Relaxed structures from a DFT study of interstitial Na at the coherent twin boundary on (111) in GaSb (F-43m)

They can include metastable forms and reference structures, such as a clean host or a free molecule. Learned potentials proposed many of the starting structures, and made any amorphous part.

A guest at one site (Ga120NaSb120, charge +1), relaxed in r2SCAN:
241
Lattice="13.009 -7.5107 0 0 15.0215 0 0 0 35.4334" pbc="T T T"
Sb 6.497 -3.751 2.616
Sb 10.843 -3.754 2.624
Sb 0 -0.001 2.621
Sb 4.338 -0.003 2.624
Sb 8.673 -0.001 2.624
Sb 2.167 3.757 2.624
Sb 6.513 3.759 2.616
Sb 10.838 3.755 2.624
Sb 0 7.501 2.616
Sb 4.337 7.51 2.624
Sb 8.672 7.508 2.624
Sb 2.171 11.266 2.624
Ga 8.667 -5.004 3.478
Ga 2.166 -1.25 3.501
Ga 6.507 -1.251 3.507
Ga 10.84 -1.251 3.507
Ga 0.001 2.5 3.501
Ga 4.343 2.507 3.478
Ga 8.673 2.501 3.507
Ga 2.171 6.26 3.507
Ga 6.503 6.26 3.507
Ga 10.844 6.26 3.501
Ga 0.001 10.007 3.478
Ga 4.337 10.012 3.507
Sb 8.61 -4.971 6.135
Sb 4.399 2.54 6.135
Sb 0 9.942 6.135
Sb 2.178 -1.258 6.165
Sb 10.839 -1.259 6.164
Sb 6.499 -1.246 6.164
Sb 0 2.515 6.165
Sb 8.68 2.506 6.164
Sb 2.17 6.252 6.164
Sb 6.51 6.265 6.164
Sb 10.831 6.254 6.165
Sb 4.329 10.016 6.164
Ga 10.743 -6.201 7.027
Ga 2.268 1.309 7.027
Ga 0.001 12.404 7.027
Ga 4.346 -2.508 7.069
Ga 8.666 -2.484 7.065
Ga 6.526 1.249 7.065
Ga 10.829 1.236 7.065
Ga 0.001 5.018 7.069
Ga 4.345 5.027 7.065
Ga 8.665 5.003 7.069
Ga 2.182 8.747 7.065
Ga 6.485 8.76 7.065
Na 0 0.001 8.261
Sb 4.34 -2.505 9.737
Sb 8.665 -2.487 9.735
Sb 10.831 1.239 9.735
Sb 6.521 1.251 9.735
Sb 0 5.012 9.737
Sb 4.343 5.023 9.735
Sb 8.669 5.006 9.737
Sb 2.178 8.749 9.735
Sb 6.487 8.762 9.735
Sb 10.766 -6.215 9.765
Sb 2.242 1.296 9.766
Sb 0 12.432 9.766
Ga 2.176 -1.256 10.632
Ga 10.838 -1.259 10.639
Ga 6.498 -1.246 10.639
Ga -0.001 2.514 10.632
Ga 8.679 2.507 10.639
Ga 2.169 6.252 10.639
Ga 6.509 6.264 10.639
Ga 10.832 6.255 10.632
Ga 4.328 10.017 10.639
Ga 8.597 -4.963 10.666
Ga 4.41 2.547 10.666
Ga -0.001 9.928 10.666
Sb 8.667 -5.002 13.304
Sb 2.166 -1.249 13.281
Sb 6.506 -1.249 13.285
Sb 10.84 -1.25 13.285
Sb 0 2.502 13.281
Sb 4.343 2.509 13.304
Sb 8.673 2.504 13.285
Sb 2.17 6.261 13.285
Sb 6.504 6.261 13.285
Sb 10.844 6.262 13.28
Sb 0 10.009 13.304
Sb 4.337 10.015 13.285
Ga 10.843 -3.751 14.169
Ga 6.496 -3.749 14.179
Ga 0 0.001 14.171
Ga 4.338 -0.002 14.169
Ga 8.673 0.001 14.172
Ga 2.165 3.76 14.169
Ga 6.512 3.761 14.179
Ga 10.837 3.758 14.169
Ga 0 7.503 14.179
Ga 4.336 7.512 14.172
Ga 8.671 7.508 14.169
Ga 2.172 11.268 14.169
Sb 6.502 -3.752 16.827
Sb 10.842 -3.755 16.82
Sb 0 0.002 16.821
Sb 4.335 0.001 16.82
Sb 8.673 0.002 16.822
Sb 2.167 3.756 16.82
Sb 6.507 3.758 16.827
Sb 10.841 3.758 16.82
Sb 0 7.51 16.827
Sb 4.337 7.512 16.822
Sb 8.674 7.512 16.82
Sb 2.168 11.269 16.82
Ga 10.841 -6.258 17.705
Ga 4.334 -2.501 17.708
Ga 8.673 -2.502 17.705
Ga 2.168 1.253 17.705
Ga 6.504 1.252 17.705
Ga 10.84 1.254 17.705
Ga 0 5.006 17.708
Ga 4.335 5.008 17.705
Ga 8.674 5.009 17.708
Ga 2.168 8.765 17.705
Ga 6.505 8.763 17.705
Ga 0 12.519 17.705
Sb 10.841 -6.258 20.356
Sb 4.336 -2.502 20.359
Sb 8.673 -2.503 20.356
Sb 2.168 1.253 20.356
Sb 6.504 1.252 20.356
Sb 10.841 1.254 20.356
Sb 0 5.007 20.359
Sb 4.336 5.008 20.356
Sb 8.674 5.009 20.359
Sb 2.168 8.764 20.356
Sb 6.505 8.763 20.356
Sb 0 12.519 20.356
Ga 8.672 -5.007 21.238
Ga 2.167 -1.251 21.239
Ga 6.504 -1.251 21.238
Ga 10.84 -1.251 21.238
Ga 0 2.504 21.239
Ga 4.336 2.504 21.238
Ga 8.672 2.504 21.238
Ga 2.168 6.26 21.238
Ga 6.504 6.26 21.238
Ga 10.841 6.26 21.239
Ga 0 10.015 21.238
Ga 4.336 10.015 21.238
Sb 8.673 -5.007 23.889
Sb 2.168 -1.251 23.89
Sb 6.505 -1.252 23.889
Sb 10.841 -1.251 23.889
Sb 0 2.504 23.89
Sb 4.336 2.504 23.889
Sb 8.672 2.504 23.889
Sb 2.168 6.259 23.889
Sb 6.504 6.259 23.889
Sb 10.841 6.259 23.89
Sb 0 10.015 23.889
Sb 4.337 10.014 23.889
Ga 6.504 -3.756 24.775
Ga 10.84 -3.755 24.775
Ga -0.001 0 24.775
Ga 4.336 0 24.775
Ga 8.672 0 24.775
Ga 2.168 3.755 24.775
Ga 6.504 3.755 24.775
Ga 10.84 3.755 24.775
Ga -0.001 7.511 24.775
Ga 4.336 7.511 24.775
Ga 8.672 7.51 24.775
Ga 2.168 11.266 24.775
Sb 6.505 -3.756 27.446
Sb 10.841 -3.756 27.446
Sb 0.001 0 27.446
Sb 4.337 0 27.446
Sb 8.673 0 27.446
Sb 2.169 3.755 27.446
Sb 6.505 3.755 27.446
Sb 10.841 3.755 27.446
Sb 0.001 7.51 27.446
Sb 4.337 7.51 27.446
Sb 8.673 7.51 27.446
Sb 2.169 11.266 27.446
Ga 8.674 -5.007 28.331
Ga 2.169 -1.252 28.33
Ga 6.506 -1.252 28.331
Ga 10.842 -1.252 28.331
Ga 0.001 2.503 28.33
Ga 4.338 2.503 28.331
Ga 8.674 2.503 28.331
Ga 2.17 6.259 28.331
Ga 6.505 6.259 28.331
Ga 10.842 6.259 28.33
Ga 0.001 10.014 28.331
Ga 4.338 10.014 28.331
Sb 6.505 -1.253 30.983
Sb 10.84 -1.253 30.983
Sb 0 2.501 30.982
Sb 4.336 2.502 30.983
Sb 8.672 2.502 30.983
Sb 2.168 6.258 30.983
Sb 6.504 6.257 30.983
Sb 10.841 6.258 30.982
Sb 0 10.013 30.983
Sb 4.336 10.013 30.983
Sb 8.672 10.013 30.983
Sb 2.167 13.769 30.982
Ga 10.841 -6.26 31.861
Ga 4.336 -2.504 31.859
Ga 8.674 -2.505 31.863
Ga 2.169 1.251 31.861
Ga 6.505 1.25 31.863
Ga 10.841 1.251 31.863
Ga 0 5.005 31.859
Ga 4.336 5.006 31.863
Ga 8.674 5.006 31.859
Ga 2.169 8.762 31.863
Ga 6.505 8.761 31.863
Ga 0 12.517 31.861
Sb 10.841 -6.26 34.519
Sb 4.335 -2.504 34.515
Sb 8.673 -2.505 34.52
Sb 2.169 1.251 34.519
Sb 6.505 1.25 34.52
Sb 10.841 1.251 34.52
Sb 0 5.004 34.515
Sb 4.336 5.006 34.52
Sb 8.675 5.007 34.515
Sb 2.168 8.761 34.52
Sb 6.505 8.761 34.52
Sb 0 12.516 34.519
Ga 6.502 -3.755 35.393
Ga 10.843 -3.756 35.398
Ga 0.001 -0.001 35.395
Ga 4.336 -0.002 35.398
Ga 8.673 -0.001 35.399
Ga 2.168 3.754 35.398
Ga 6.508 3.756 35.393
Ga 10.841 3.755 35.398
Ga 0.001 7.506 35.393
Ga 4.337 7.51 35.399
Ga 8.674 7.509 35.398
Ga 2.169 11.266 35.398

A guest at one site (Ga120NaSb120, charge +1), relaxed in r2SCAN:
241
Lattice="13.009 -7.5107 0 0 15.0215 0 0 0 35.4334" pbc="T T T"
Sb 6.504 -3.754 2.622
Sb 10.84 -3.754 2.624
Sb 0 0.001 2.627
Sb 4.337 0.001 2.624
Sb 8.673 0.001 2.617
Sb 2.169 3.757 2.624
Sb 6.505 3.757 2.622
Sb 10.841 3.755 2.624
Sb 0 7.511 2.622
Sb 4.336 7.511 2.617
Sb 8.672 7.512 2.624
Sb 2.168 11.266 2.624
Ga 8.672 -5.005 3.502
Ga 2.17 -1.252 3.501
Ga 6.508 -1.25 3.499
Ga 10.839 -1.249 3.499
Ga 0.001 2.506 3.502
Ga 4.338 2.506 3.502
Ga 8.673 2.502 3.499
Ga 2.171 6.262 3.499
Ga 6.502 6.261 3.499
Ga 10.84 6.259 3.501
Ga 0.001 10.014 3.501
Ga 4.337 10.013 3.499
Sb 8.667 -5.003 6.158
Sb 2.17 -1.252 6.16
Sb 6.511 -1.248 6.154
Sb 10.835 -1.246 6.154
Sb 0 2.507 6.16
Sb 4.341 2.507 6.158
Sb 8.671 2.497 6.154
Sb 2.174 6.265 6.154
Sb 6.497 6.263 6.154
Sb 10.839 6.259 6.16
Sb 0 10.009 6.158
Sb 4.337 10.008 6.154
Ga 10.837 -6.255 7.03
Ga 4.345 -2.507 7.019
Ga 8.675 -2.502 7.049
Ga 2.173 1.256 7.03
Ga 6.504 1.252 7.049
Ga 10.84 1.254 7.049
Ga 0 5.018 7.019
Ga 4.335 5.009 7.049
Ga 8.665 5.004 7.019
Ga 2.17 8.765 7.049
Ga 6.505 8.762 7.049
Ga 0 12.514 7.03
Sb 10.812 -6.243 9.708
Sb 4.413 -2.548 9.696
Sb 8.678 -2.502 9.725
Sb 6.502 1.246 9.725
Sb 2.195 1.268 9.708
Sb 10.836 1.257 9.725
Sb 4.329 5.009 9.725
Sb 8.595 4.963 9.696
Sb -0.001 5.097 9.696
Sb 2.172 8.768 9.725
Sb 6.506 8.757 9.725
Sb -0.001 12.486 9.708
Ga 8.653 -4.996 10.633
Ga 13.008 -4.871 10.578
Ga 2.285 -1.32 10.578
Ga 6.528 -1.244 10.634
Ga 10.821 -1.234 10.634
Ga 4.353 2.514 10.632
Ga 8.666 2.479 10.634
Ga 13.008 2.482 10.632
Ga 10.722 6.191 10.579
Ga 2.186 6.276 10.634
Ga 6.479 6.267 10.634
Ga 4.341 9.989 10.634
Na -0.001 0 11.506
Sb 8.668 -5.004 13.281
Sb 2.198 -1.269 13.301
Sb 6.51 -1.254 13.282
Sb 10.84 -1.245 13.282
Sb 0 2.539 13.301
Sb 4.341 2.507 13.28
Sb 8.668 2.5 13.282
Sb 10.811 6.242 13.301
Sb 2.169 6.266 13.282
Sb 6.499 6.257 13.282
Sb 0 10.009 13.28
Sb 4.341 10.011 13.282
Ga 6.502 -3.754 14.174
Ga 10.821 -3.742 14.178
Ga 4.357 0.011 14.178
Ga 8.672 0 14.175
Ga 10.839 3.732 14.178
Ga 2.187 3.768 14.178
Ga 6.506 3.757 14.174
Ga 0 7.508 14.174
Ga 4.336 7.511 14.175
Ga 8.651 7.521 14.178
Ga 2.169 11.243 14.178
Ga 0 0 14.307
Sb 6.505 -3.756 16.825
Sb 10.839 -3.749 16.828
Sb 4.343 -0.002 16.828
Sb 8.673 0 16.825
Sb 2.17 3.761 16.828
Sb 6.504 3.755 16.825
Sb 10.837 3.751 16.828
Sb 0 7.511 16.825
Sb 4.336 7.511 16.825
Sb 8.667 7.509 16.828
Sb 2.173 11.261 16.828
Sb 0 0 16.916
Ga 10.816 -6.245 17.727
Ga 4.339 -2.506 17.714
Ga 8.669 -2.502 17.714
Ga 10.84 1.247 17.714
Ga 2.193 1.266 17.727
Ga 6.508 1.253 17.714
Ga 0 5.01 17.714
Ga 4.34 5.009 17.714
Ga 8.67 5.005 17.714
Ga 2.168 8.758 17.714
Ga 6.5 8.764 17.714
Ga 0 12.489 17.727
Sb 10.836 -6.257 20.374
Sb 4.338 -2.505 20.364
Sb 8.672 -2.504 20.364
Sb 2.173 1.254 20.374
Sb 6.506 1.252 20.364
Sb 10.841 1.25 20.364
Sb 0 5.008 20.364
Sb 4.338 5.007 20.364
Sb 8.672 5.006 20.364
Sb 2.169 8.761 20.364
Sb 6.504 8.762 20.364
Sb 0 12.512 20.374
Ga 2.17 -1.254 21.248
Ga 6.505 -1.252 21.247
Ga 10.84 -1.253 21.247
Ga 0 2.505 21.248
Ga 8.673 2.502 21.247
Ga 2.169 6.258 21.247
Ga 6.504 6.259 21.247
Ga 10.838 6.257 21.248
Ga 4.336 10.013 21.247
Ga 8.667 -5.005 21.253
Ga 4.342 2.506 21.253
Ga 0 10.007 21.253
Sb 8.671 -5.007 23.9
Sb 2.169 -1.253 23.897
Sb 6.505 -1.252 23.897
Sb 10.841 -1.253 23.897
Sb 0.001 2.503 23.897
Sb 4.339 2.504 23.9
Sb 8.673 2.503 23.897
Sb 2.169 6.258 23.897
Sb 6.505 6.258 23.897
Sb 10.841 6.258 23.897
Sb 0.001 10.012 23.9
Sb 4.337 10.014 23.897
Ga 6.503 -3.755 24.785
Ga 10.84 -3.756 24.784
Ga 0 -0.001 24.783
Ga 4.337 -0.001 24.784
Ga 8.673 -0.001 24.783
Ga 2.168 3.755 24.784
Ga 6.506 3.755 24.785
Ga 10.84 3.754 24.784
Ga 0 7.508 24.785
Ga 4.336 7.51 24.783
Ga 8.672 7.51 24.784
Ga 2.168 11.265 24.784
Sb 6.505 -3.756 27.454
Sb 10.842 -3.756 27.453
Sb 0.001 0 27.452
Sb 4.338 -0.001 27.453
Sb 8.674 0 27.453
Sb 2.169 3.755 27.453
Sb 6.506 3.755 27.454
Sb 10.842 3.755 27.453
Sb 0.001 7.51 27.454
Sb 4.338 7.51 27.453
Sb 8.674 7.51 27.453
Sb 2.17 11.266 27.453
Ga 8.675 -5.007 28.337
Ga 2.17 -1.252 28.337
Ga 6.507 -1.252 28.338
Ga 10.843 -1.252 28.338
Ga 0.002 2.503 28.337
Ga 4.338 2.503 28.337
Ga 8.675 2.503 28.338
Ga 2.17 6.259 28.338
Ga 6.507 6.259 28.338
Ga 10.843 6.259 28.337
Ga 0.002 10.014 28.337
Ga 4.338 10.014 28.338
Sb 8.674 -5.008 30.987
Sb 2.168 -1.252 30.988
Sb 6.505 -1.252 30.988
Sb 10.841 -1.252 30.988
Sb 0.001 2.503 30.988
Sb 4.336 2.503 30.987
Sb 8.673 2.503 30.988
Sb 2.169 6.259 30.988
Sb 6.505 6.259 30.988
Sb 10.842 6.259 30.988
Sb 0.001 10.015 30.987
Sb 4.337 10.014 30.988
Ga 10.842 -6.259 31.867
Ga 4.337 -2.504 31.867
Ga 8.674 -2.504 31.866
Ga 2.169 1.252 31.867
Ga 6.505 1.252 31.866
Ga 10.842 1.252 31.866
Ga 0.001 5.007 31.867
Ga 4.337 5.007 31.866
Ga 8.674 5.007 31.867
Ga 2.169 8.763 31.866
Ga 6.506 8.763 31.866
Ga 0.001 12.518 31.867
Sb 10.841 -6.259 34.523
Sb 4.336 -2.503 34.522
Sb 8.673 -2.504 34.52
Sb 2.168 1.252 34.523
Sb 6.504 1.252 34.52
Sb 10.842 1.253 34.52
Sb 0 5.007 34.522
Sb 4.336 5.007 34.52
Sb 8.673 5.008 34.522
Sb 2.168 8.763 34.52
Sb 6.506 8.763 34.52
Sb 0 12.518 34.523
Ga 6.505 -3.755 35.4
Ga 10.842 -3.755 35.401
Ga 0.001 0.001 35.403
Ga 4.337 0.001 35.401
Ga 8.673 0.001 35.395
Ga 2.169 3.756 35.401
Ga 6.506 3.756 35.4
Ga 10.842 3.756 35.401
Ga 0.001 7.511 35.4
Ga 4.337 7.511 35.395
Ga 8.674 7.511 35.401
Ga 2.169 11.267 35.401

A guest at one site (Ga120NaSb120, charge +1), relaxed in r2SCAN:
241
Lattice="13.009 -7.5107 0 0 15.0215 0 0 0 35.4334" pbc="T T T"
Sb 6.505 -3.755 2.626
Sb 10.841 -3.755 2.627
Sb 0 0 2.628
Sb 4.337 0 2.628
Sb 8.673 0 2.626
Sb 2.169 3.756 2.628
Sb 6.505 3.756 2.627
Sb 10.841 3.756 2.626
Sb 0.001 7.511 2.626
Sb 4.336 7.511 2.626
Sb 8.673 7.511 2.626
Sb 2.169 11.267 2.627
Ga 8.673 -5.007 3.504
Ga 2.169 -1.251 3.506
Ga 6.506 -1.251 3.506
Ga 10.842 -1.25 3.504
Ga 0.001 2.504 3.506
Ga 4.337 2.504 3.506
Ga 8.674 2.504 3.504
Ga 2.169 6.26 3.506
Ga 6.505 6.26 3.504
Ga 10.841 6.26 3.506
Ga 0 10.015 3.504
Ga 4.338 10.015 3.504
Sb 2.168 -1.252 6.161
Sb 6.506 -1.252 6.161
Sb 10.842 -1.25 6.158
Sb 0 2.504 6.161
Sb 4.337 2.504 6.161
Sb 8.674 2.502 6.158
Sb 13.008 2.504 6.158
Sb 2.168 6.261 6.161
Sb 6.504 6.261 6.158
Sb 10.839 6.258 6.161
Sb 4.338 10.015 6.158
Sb 8.672 10.013 6.158
Ga 10.841 -6.259 7.041
Ga 4.338 -2.504 7.042
Ga 8.677 -2.505 7.039
Ga 2.169 1.252 7.041
Ga 6.506 1.252 7.042
Ga 10.842 1.252 7.045
Ga 0.001 5.009 7.042
Ga 4.337 5.009 7.042
Ga 8.67 5.006 7.039
Ga 2.169 8.767 7.039
Ga 6.505 8.763 7.045
Ga 0 12.518 7.041
Sb 8.68 -2.508 9.713
Sb 13.005 -2.5 9.718
Sb 2.168 1.252 9.718
Sb 6.509 1.253 9.718
Sb 10.84 1.252 9.721
Sb 4.339 5.011 9.718
Sb 8.664 5.002 9.714
Sb 13.007 5.002 9.718
Sb 2.168 8.772 9.714
Sb 6.504 8.762 9.721
Sb 10.835 8.763 9.718
Sb 4.337 12.513 9.718
Ga 13.006 -5.007 10.589
Ga 6.51 -1.256 10.58
Ga 10.839 -1.25 10.61
Ga 4.337 2.504 10.589
Ga 8.674 2.503 10.61
Ga 13.006 2.501 10.61
Ga 2.167 6.265 10.58
Ga 6.504 6.261 10.61
Ga 10.834 6.255 10.58
Ga 4.337 10.011 10.61
Ga 8.669 10.013 10.61
Ga 2.167 13.767 10.589
Sb 12.981 -4.991 13.246
Sb 6.582 -1.296 13.236
Sb 4.364 2.52 13.246
Sb 10.764 6.215 13.236
Sb 2.168 6.348 13.236
Sb 2.168 13.738 13.246
Sb 10.847 -1.251 13.265
Sb 8.671 2.498 13.265
Sb 13.005 2.509 13.265
Sb 6.499 6.26 13.265
Sb 4.34 10.019 13.265
Sb 8.675 10.009 13.265
Ga 4.452 -0.067 14.111
Ga 2.167 3.889 14.111
Ga 12.893 7.444 14.111
Ga 10.822 -3.745 14.168
Ga 8.697 0.008 14.169
Ga 12.99 0.017 14.169
Ga 10.835 3.73 14.169
Ga 6.522 3.766 14.168
Ga 4.355 7.528 14.169
Ga 8.648 7.518 14.169
Ga 2.168 11.245 14.168
Ga 6.51 11.241 14.169
Na 2.168 1.252 15.047
Sb 6.509 -3.759 16.82
Sb 10.836 -3.753 16.819
Sb 4.366 -0.017 16.839
Sb 8.678 -0.002 16.82
Sb 2.168 3.79 16.839
Sb 6.509 3.758 16.819
Sb 10.836 3.752 16.82
Sb -0.001 7.517 16.82
Sb 4.337 7.517 16.82
Sb 8.667 7.508 16.82
Sb 12.979 7.494 16.839
Sb 2.168 11.261 16.819
Ga 8.67 -2.503 17.713
Ga 12.989 -2.491 17.717
Ga 6.524 1.262 17.717
Ga 10.84 1.252 17.713
Ga 4.355 5.02 17.717
Ga 8.674 5.008 17.713
Ga 13.007 4.984 17.717
Ga 2.168 8.76 17.713
Ga 6.504 8.762 17.713
Ga 10.82 8.773 17.717
Ga 4.337 12.495 17.717
Ga 2.168 1.251 17.847
Sb 8.673 -2.504 20.364
Sb 13.007 -2.497 20.367
Sb 6.51 1.25 20.367
Sb 10.841 1.252 20.364
Sb 4.338 5.013 20.367
Sb 8.672 5.007 20.364
Sb 13.005 5.003 20.367
Sb 2.168 8.763 20.364
Sb 6.504 8.763 20.364
Sb 10.835 8.761 20.367
Sb 4.341 12.513 20.367
Sb 2.168 1.252 20.456
Ga 8.668 -5.005 21.253
Ga 12.983 -4.993 21.266
Ga 6.507 -1.254 21.253
Ga 10.836 -1.25 21.253
Ga 4.361 2.518 21.266
Ga 8.676 2.505 21.253
Ga 2.168 6.262 21.253
Ga 6.508 6.261 21.253
Ga 10.838 6.257 21.253
Ga -0.001 10.01 21.253
Ga 4.336 10.01 21.253
Ga 2.168 13.741 21.266
Sb 8.672 -5.006 23.901
Sb 13.004 -5.004 23.912
Sb 6.506 -1.252 23.901
Sb 10.84 -1.251 23.901
Sb 4.341 2.507 23.912
Sb 8.674 2.504 23.901
Sb 2.168 6.26 23.901
Sb 6.505 6.26 23.901
Sb 10.84 6.259 23.901
Sb 0 10.013 23.901
Sb 4.336 10.013 23.901
Sb 2.168 13.764 23.912
Ga 10.835 -3.752 24.795
Ga 4.338 -0.001 24.79
Ga 8.672 0.001 24.789
Ga 13.007 0 24.789
Ga 2.168 3.758 24.79
Ga 6.509 3.758 24.794
Ga 10.841 3.755 24.789
Ga 4.337 7.51 24.789
Ga 8.672 7.512 24.789
Ga 13.006 7.509 24.79
Ga 2.168 11.26 24.795
Ga 6.503 11.265 24.789
Sb 6.505 -3.755 27.457
Sb 10.84 -3.754 27.461
Sb 0 0.001 27.458
Sb 4.337 0.001 27.458
Sb 8.673 0.001 27.457
Sb 2.169 3.756 27.458
Sb 6.507 3.757 27.461
Sb 10.842 3.756 27.457
Sb 0.001 7.511 27.457
Sb 4.337 7.511 27.457
Sb 8.674 7.512 27.457
Sb 2.169 11.265 27.461
Ga 8.673 -5.006 28.344
Ga 2.17 -1.251 28.343
Ga 6.506 -1.251 28.343
Ga 10.842 -1.249 28.344
Ga 0.001 2.505 28.343
Ga 4.338 2.505 28.343
Ga 8.675 2.504 28.344
Ga 2.17 6.26 28.343
Ga 6.506 6.261 28.344
Ga 10.842 6.26 28.343
Ga 0 10.014 28.344
Ga 4.339 10.014 28.344
Sb 8.672 -5.007 30.993
Sb 2.168 -1.251 30.992
Sb 6.505 -1.251 30.992
Sb 10.841 -1.251 30.993
Sb 0 2.504 30.992
Sb 4.336 2.504 30.992
Sb 8.673 2.504 30.993
Sb 2.168 6.259 30.992
Sb 6.505 6.26 30.993
Sb 10.841 6.259 30.992
Sb 0 10.014 30.993
Sb 4.337 10.014 30.993
Ga 10.842 -6.258 31.872
Ga 4.337 -2.503 31.872
Ga 8.673 -2.503 31.872
Ga 2.169 1.252 31.873
Ga 6.505 1.252 31.872
Ga 10.841 1.252 31.874
Ga 0.001 5.008 31.872
Ga 4.337 5.008 31.872
Ga 8.673 5.008 31.872
Ga 2.169 8.763 31.872
Ga 6.505 8.763 31.874
Ga 0.001 12.519 31.872
Sb 10.841 -6.258 34.526
Sb 4.337 -2.503 34.526
Sb 8.673 -2.503 34.525
Sb 2.168 1.252 34.526
Sb 6.505 1.252 34.526
Sb 10.841 1.252 34.527
Sb 0 5.007 34.526
Sb 4.337 5.007 34.526
Sb 8.673 5.007 34.525
Sb 2.168 8.763 34.525
Sb 6.505 8.763 34.527
Sb 0 12.519 34.526
Ga 6.505 -3.754 35.405
Ga 10.842 -3.755 35.406
Ga 0.001 0.001 35.406
Ga 4.337 0.001 35.406
Ga 8.673 0.001 35.405
Ga 2.169 3.756 35.406
Ga 6.505 3.756 35.406
Ga 10.842 3.756 35.405
Ga 0.001 7.511 35.405
Ga 4.337 7.511 35.405
Ga 8.674 7.511 35.405
Ga 2.169 11.267 35.406
